Relaxed crystal structures

Ti3VC4 (R-3m), relaxed in r2SCAN:
{"group": "R-3m", "cell": {"a": 3.025, "c": 29.658}, "sites": [["V", "3a", 0, 0, 0], ["Ti", "3b", 0, 0, 0.5], ["Ti", "6c", 0, 0, 0.2514], ["C", "6c", 0, 0, 0.3728], ["C", "6c", 0, 0, 0.1242]]}

TiNi3Al2 (P-3m1), relaxed in r2SCAN:
{"group": "P-3m1", "cell": {"a": 4.105, "c": 10.077}, "sites": [["Ti", "2d", "1/3", "2/3", 0.1654], ["Ni", "2c", 0, 0, 0.2516], ["Ni", "2d", "1/3", "2/3", 0.4161], ["Ni", "2d", "1/3", "2/3", 0.9089], ["Al", "1a", 0, 0, 0], ["Al", "1b", 0, 0, 0.5], ["Al", "2d", "1/3", "2/3", 0.6627]]}

TiNi3Al2 (P-3m1), relaxed in PBEsol:
{"group": "P-3m1", "cell": {"a": 4.096, "c": 10.052}, "sites": [["Ti", "2d", "1/3", "2/3", 0.1655], ["Ni", "2c", 0, 0, 0.2515], ["Ni", "2d", "1/3", "2/3", 0.4163], ["Ni", "2d", "1/3", "2/3", 0.9099], ["Al", "1a", 0, 0, 0], ["Al", "1b", 0, 0, 0.5], ["Al", "2d", "1/3", "2/3", 0.6638]]}

Ti3Ga (P63/mmc), no spin, relaxed in r2SCAN:
{"group": "P6_3/mmc", "cell": {"a": 5.684, "c": 4.62}, "sites": [["Ti", "6h", 0.8294, 0.6588, 0.25], ["Ga", "2c", "1/3", "2/3", 0.25]]}
